Relaxed surfaces of RbTlO2 (P63/mmc)

Miller indices refer to the conventional cell with roughly a = 3.5 Å, c = 12.9 Å. A slab's termination, or an adsorbate's site, needn't be the most stable one. Unless it was free, the lattice is the bulk crystal's, which may come from another functional.

A (11-22) slab (28 O, 14 Rb and 14 Tl atoms), relaxed in r2SCAN+rVV10:
56
Lattice="5.9982 0 0 0 13.1745 0 0 0 27.5944" pbc="T T F"
Rb 0.746 9.409 7.461
O 4.626 10.63 8.422
O 4.242 4.187 8.565
O 1.08 6.994 8.62
Tl 5.88 5.386 8.843
Rb 5.35 1.71 8.934
Tl 2.992 11.745 8.911
O 1.26 12.821 8.97
Rb 3.665 8.126 9.316
O 1.103 3.815 10.076
O 1.818 10.139 10.091
Tl 5.981 11.343 10.388
Tl 3.068 4.629 10.468
O 4.176 12.568 10.687
O 4.783 5.965 10.85
Rb 2.117 1.312 11.085
Rb 0.812 7.842 11.258
O 4.124 3.14 11.809
O 4.849 9.773 11.763
Tl 0.01 4.33 12.14
Tl 2.985 10.868 12.124
O 1.931 5.444 12.432
O 1.119 12.016 12.375
Rb 5.122 0.802 12.887
Rb 3.858 7.385 13.014
O 1.081 2.724 13.454
O 1.882 9.315 13.509
Tl 2.999 3.856 13.797
Tl 0 10.444 13.797
O 4.917 4.989 14.141
O 4.116 11.572 14.085
Rb 2.14 0.328 14.581
Rb 0.876 6.91 14.707
O 4.067 2.269 15.163
O 4.88 8.872 15.22
Tl 5.989 3.383 15.454
Tl 3.013 10.019 15.47
O 1.875 4.573 15.785
O 1.149 11.114 15.832
Rb 5.186 13.045 16.337
Rb 3.881 6.4 16.51
O 1.215 1.748 16.745
O 1.822 8.319 16.907
Tl 2.93 3.083 17.127
Tl 0.018 9.545 17.207
O 4.895 3.897 17.519
O 4.181 10.749 17.503
Rb 2.333 12.762 18.278
O 4.738 8.066 18.624
Rb 0.648 6.003 18.66
Tl 3.006 9.142 18.684
Tl 0.118 2.327 18.751
O 4.918 0.719 18.974
O 1.756 3.525 19.03
O 1.373 10.257 19.173
Rb 5.252 11.478 20.133

A (11-20) slab (24 O, 12 Rb and 12 Tl atoms), relaxed in r2SCAN+rVV10 with the first 16 atoms held:
48
Lattice="5.9982 0 0 0 12.7112 0 0 0 24.5576" pbc="T T F"
Tl 0 0 11.413
O 3.999 1.18 11.413
Rb 1.999 3.178 11.413
O 3.999 5.176 11.413
Tl 0 6.356 11.413
O 1.999 7.536 11.413
Rb 3.999 9.533 11.413
O 1.999 11.531 11.413
Tl 2.999 0 13.145
O 1 1.18 13.145
Rb 4.998 3.178 13.145
O 1 5.176 13.145
Tl 2.999 6.356 13.145
O 4.998 7.536 13.145
Rb 1 9.533 13.145
O 4.998 11.531 13.145
Rb 2.476 3.178 7.488
Rb 3.522 9.533 7.488
O 4.285 1.113 7.924
O 4.285 5.243 7.924
O 1.714 7.468 7.924
O 1.714 11.599 7.924
Tl 0 0 8.083
Tl 0 6.356 8.083
Tl 2.999 0 9.636
Rb 5.122 3.178 9.634
Tl 2.999 6.356 9.636
Rb 0.876 9.533 9.634
O 1.125 1.225 9.67
O 1.125 5.13 9.67
O 4.873 7.581 9.67
O 4.873 11.486 9.67
Tl 0 0 14.921
O 4.124 1.225 14.888
Rb 2.123 3.178 14.924
O 4.124 5.13 14.888
Tl 0 6.356 14.921
O 1.874 7.581 14.888
Rb 3.875 9.533 14.924
O 1.874 11.486 14.888
Tl 2.999 0 16.474
Tl 2.999 6.356 16.474
O 1.286 1.113 16.633
O 1.286 5.243 16.633
O 4.713 7.468 16.633
O 4.713 11.599 16.633
Rb 5.475 3.178 17.07
Rb 0.523 9.533 17.07

A (11-20) slab (36 O, 18 Rb and 18 Tl atoms), relaxed in r2SCAN+rVV10 with the first 24 atoms held:
72
Lattice="5.9982 0 0 0 12.7112 0 0 0 29.7522" pbc="T T F"
Tl 2.999 0 13.145
O 1 1.18 13.145
Rb 4.998 3.178 13.145
O 1 5.176 13.145
Tl 2.999 6.356 13.145
O 4.998 7.536 13.145
Rb 1 9.533 13.145
O 4.998 11.531 13.145
Tl 0 0 14.876
O 3.999 1.18 14.876
Rb 1.999 3.178 14.876
O 3.999 5.176 14.876
Tl 0 6.356 14.876
O 1.999 7.536 14.876
Rb 3.999 9.533 14.876
O 1.999 11.531 14.876
Tl 2.999 0 16.608
O 1 1.18 16.608
Rb 4.998 3.178 16.608
O 1 5.176 16.608
Tl 2.999 6.356 16.608
O 4.998 7.536 16.608
Rb 1 9.533 16.608
O 4.998 11.531 16.608
Rb 2.502 3.178 7.447
Rb 3.497 9.533 7.447
O 4.304 1.132 7.906
O 4.304 5.224 7.906
O 1.694 7.487 7.906
O 1.694 11.58 7.906
Tl 0 0 8.077
Tl 0 6.356 8.077
Tl 2.999 0 9.597
O 1.177 1.243 9.634
Rb 5.18 3.178 9.611
O 1.177 5.113 9.634
Tl 2.999 6.356 9.597
O 4.821 7.598 9.634
Rb 0.818 9.533 9.611
O 4.821 11.469 9.634
Tl 0 0 11.436
O 4.081 1.149 11.396
Rb 2.103 3.178 11.382
O 4.081 5.207 11.396
Tl 0 6.356 11.436
O 1.917 7.504 11.396
Rb 3.895 9.533 11.382
O 1.917 11.563 11.396
Tl 0 0 18.317
Tl 0 6.356 18.317
O 4.081 1.149 18.356
Rb 2.103 3.178 18.37
O 4.081 5.207 18.356
O 1.917 7.504 18.356
Rb 3.895 9.533 18.37
O 1.917 11.563 18.356
O 1.177 1.243 20.118
Rb 5.18 3.178 20.142
O 1.177 5.113 20.118
O 4.821 7.598 20.118
Rb 0.818 9.533 20.142
O 4.821 11.469 20.118
Tl 2.999 0 20.155
Tl 2.999 6.356 20.155
Tl 0 0 21.675
Tl 0 6.356 21.675
O 4.304 1.132 21.846
O 4.304 5.224 21.846
O 1.694 7.487 21.846
O 1.694 11.58 21.846
Rb 2.502 3.178 22.305
Rb 3.497 9.533 22.305
